Relaxed surfaces of HfNi6Si4 (P-6m2)

Miller indices refer to the conventional cell with roughly a = 6.6 Å, c = 3.6 Å. A slab's termination, or an adsorbate's site, needn't be the most stable one. Unless it was free, the lattice is the bulk crystal's, which may come from another functional.

A (20-21) slab (5 Hf, 30 Ni and 20 Si atoms), relaxed in r2SCAN with the first 16 atoms held:
55
Lattice="6.5234 0 0 3.2617 9.0995 0 0 0 25.1947" pbc="T T F"
Si 1.885 2.074 10.707
Si 4.638 2.074 10.707
Si 3.262 6.35 11.052
Si 6.523 7.93 11.929
Ni 6.523 5.606 11.992
Ni 3.262 3.039 12.361
Ni 1.969 0.692 12.451
Ni 4.554 0.692 12.451
Hf 6.523 2.796 12.667
Ni 4.554 7.224 12.82
Ni 8.493 7.224 12.82
Si 1.885 4.87 12.921
Si 4.638 4.87 12.921
Si 6.523 0.047 13.266
Si 3.262 1.627 14.143
Ni 6.523 8.402 14.206
Si 6.523 2.382 7.523
Ni 6.523 0.126 7.763
Ni 6.523 6.519 7.978
Ni 5.271 4.229 8.067
Ni 7.776 4.229 8.067
Si 5.244 8.382 8.319
Si 7.802 8.382 8.319
Hf 3.262 6.264 8.39
Ni 1.922 1.639 8.49
Ni 4.602 1.639 8.49
Si 3.262 3.52 8.647
Si 6.523 5.161 9.692
Ni 6.523 2.839 9.856
Ni 3.262 0.239 10.145
Ni 5.225 7.037 10.218
Ni 7.822 7.037 10.218
Hf 3.262 9.086 10.367
Ni 1.981 4.433 10.598
Ni 4.542 4.433 10.598
Ni 3.262 5.825 14.594
Ni 1.986 3.493 14.659
Ni 4.537 3.493 14.659
Hf 6.523 5.608 14.865
Ni 1.298 0.952 14.984
Ni 5.225 0.952 14.984
Si 4.597 7.684 15.131
Si 8.45 7.684 15.131
Si 6.523 2.822 15.477
Ni 3.262 2.145 16.498
Si 3.262 4.474 16.488
Ni 3.262 8.686 16.743
Ni 4.584 6.293 16.854
Ni 8.463 6.293 16.854
Hf 6.523 8.464 16.88
Ni 5.28 3.749 17.126
Ni 7.766 3.749 17.126
Si 1.3 1.406 17.336
Si 5.224 1.406 17.336
Si 6.523 5.632 17.691

A (10-10) slab (2 Hf, 12 Ni and 8 Si atoms), relaxed in r2SCAN with the first 10 atoms held:
22
Lattice="3.5667 0 0 0 6.5234 0 0 0 25.9432" pbc="T T F"
Ni 1.783 1.969 10.911
Ni 1.783 4.554 10.911
Si 0 3.262 11.657
Si 1.783 0 11.95
Ni 0 1.293 12.794
Ni 0 5.231 12.794
Ni 1.783 3.262 13.149
Si 1.783 1.377 14.335
Si 1.783 5.147 14.335
Ni 0 0 15.033
Ni 1.783 0 7.793
Si 1.783 2.038 8.615
Si 1.783 4.486 8.615
Ni 0 3.262 9.438
Hf 0 0 9.74
Hf 0 3.262 15.502
Ni 1.783 1.259 16.567
Ni 1.783 5.264 16.567
Si 0 0 17.318
Si 1.783 3.262 17.758
Ni 0 2.029 18.112
Ni 0 4.495 18.112

A (30-31) slab (7 Hf, 42 Ni and 28 Si atoms), relaxed in r2SCAN with the first 31 atoms held:
77
Lattice="6.5234 0 0 3.2617 12.0998 0 0 0 27.2619" pbc="T T F"
Si 3.262 9.507 11.436
Ni 3.262 3.336 11.663
Si 1.885 5.239 11.879
Si 4.638 5.239 11.879
Hf 6.523 3.154 12.009
Si 6.523 11.221 12.009
Ni 1.969 1.046 12.181
Ni 4.554 1.046 12.181
Ni 6.523 8.947 12.496
Ni 4.554 10.69 13.014
Ni 8.493 10.69 13.014
Si 6.523 0.561 13.101
Ni 3.262 6.49 13.328
Si 4.638 8.393 13.544
Si 8.408 8.393 13.544
Si 3.262 2.275 13.674
Hf 6.523 6.308 13.674
Ni 1.969 4.2 13.847
Ni 4.554 4.2 13.847
Ni 3.262 0.001 14.161
Ni 1.293 1.744 14.679
Ni 5.231 1.744 14.679
Si 6.523 3.715 14.766
Ni 3.262 9.644 14.994
Si 4.638 11.547 15.209
Si 8.408 11.547 15.209
Si 3.262 5.429 15.339
Hf 6.523 9.462 15.339
Ni 4.554 7.354 15.512
Ni 8.493 7.354 15.512
Ni 3.262 3.155 15.826
Ni 3.262 11.392 7.774
Ni 6.523 9.047 8.41
Si 5.314 10.999 8.468
Si 7.733 10.999 8.468
Si 6.524 4.948 8.679
Hf 3.262 8.985 8.829
Ni 5.271 6.852 8.891
Ni 7.776 6.853 8.892
Ni 6.524 2.784 9.358
Si 3.262 6.291 9.589
Ni 1.922 4.403 9.779
Ni 4.601 4.403 9.779
Ni 3.262 0.185 10.011
Si 1.964 2.09 10.107
Si 4.56 2.09 10.107
Si 6.523 8.052 10.339
Hf 3.262 12.082 10.308
Ni 5.239 9.998 10.522
Ni 7.808 9.997 10.521
Ni 6.523 5.805 10.895
Ni 4.541 7.527 11.35
Ni 8.505 7.528 11.349
Ni 5.226 4.93 16.282
Ni 7.821 4.93 16.282
Si 6.523 6.842 16.434
Ni 6.523 0.71 16.644
Si 1.34 2.64 16.842
Si 5.183 2.64 16.842
Hf 3.261 0.491 17.051
Si 3.262 8.617 17.071
Ni 4.54 10.486 17.194
Ni 8.506 10.486 17.194
Ni 3.262 6.371 17.559
Ni 5.272 8.027 17.892
Ni 7.775 8.027 17.892
Si 6.523 9.932 18.231
Ni 6.523 3.918 18.25
Hf 3.262 3.754 18.43
Si 5.231 5.803 18.529
Si 7.816 5.803 18.53
Si 3.262 11.851 18.706
Ni 1.253 1.74 18.842
Ni 5.271 1.74 18.841
Ni 5.338 11.567 19.291
Ni 7.709 11.567 19.291
Si 3.262 1.326 19.776

A (10-11) slab (4 Hf, 24 Ni and 16 Si atoms), relaxed in r2SCAN with the first 16 atoms held:
44
Lattice="6.5234 0 0 3.2617 6.6811 0 0 0 26.9262" pbc="T T F"
Si 3.262 0.312 11.73
Si 1.885 3.776 11.651
Si 4.638 3.776 11.651
Ni 4.554 6.031 12.337
Ni 8.493 6.031 12.337
Ni 1.969 1.895 12.839
Ni 4.554 1.895 12.839
Si 6.523 1.016 13.394
Ni 3.262 4.138 13.532
Hf 6.523 3.808 13.74
Ni 3.262 0.002 14.034
Si 3.262 2.216 14.746
Si 4.638 5.68 14.667
Si 8.408 5.68 14.667
Ni 1.293 1.254 15.353
Ni 5.231 1.254 15.353
Ni 3.262 0.418 7.66
Hf 6.523 0.101 8.039
Ni 6.523 2.883 8.304
Si 1.996 1.995 8.522
Si 4.528 1.995 8.522
Si 6.523 5.1 8.544
Ni 4.573 4.148 9.373
Ni 8.473 4.148 9.373
Ni 1.952 0.001 9.798
Ni 4.572 0.001 9.798
Si 3.262 5.728 10.445
Ni 3.262 2.231 10.535
Hf 6.523 1.905 10.7
Ni 6.523 4.797 10.985
Ni 1.975 3.799 15.846
Ni 4.549 3.799 15.846
Si 6.523 2.87 16.387
Ni 3.262 6.047 16.545
Hf 6.523 5.754 16.777
Ni 3.262 1.881 17.015
Si 1.372 0.886 17.777
Si 5.151 0.886 17.777
Si 3.262 3.992 17.839
Ni 5.271 3.073 18.243
Ni 7.776 3.073 18.243
Ni 4.665 5.506 18.591
Ni 8.381 5.506 18.591
Si 6.523 4.612 19.344
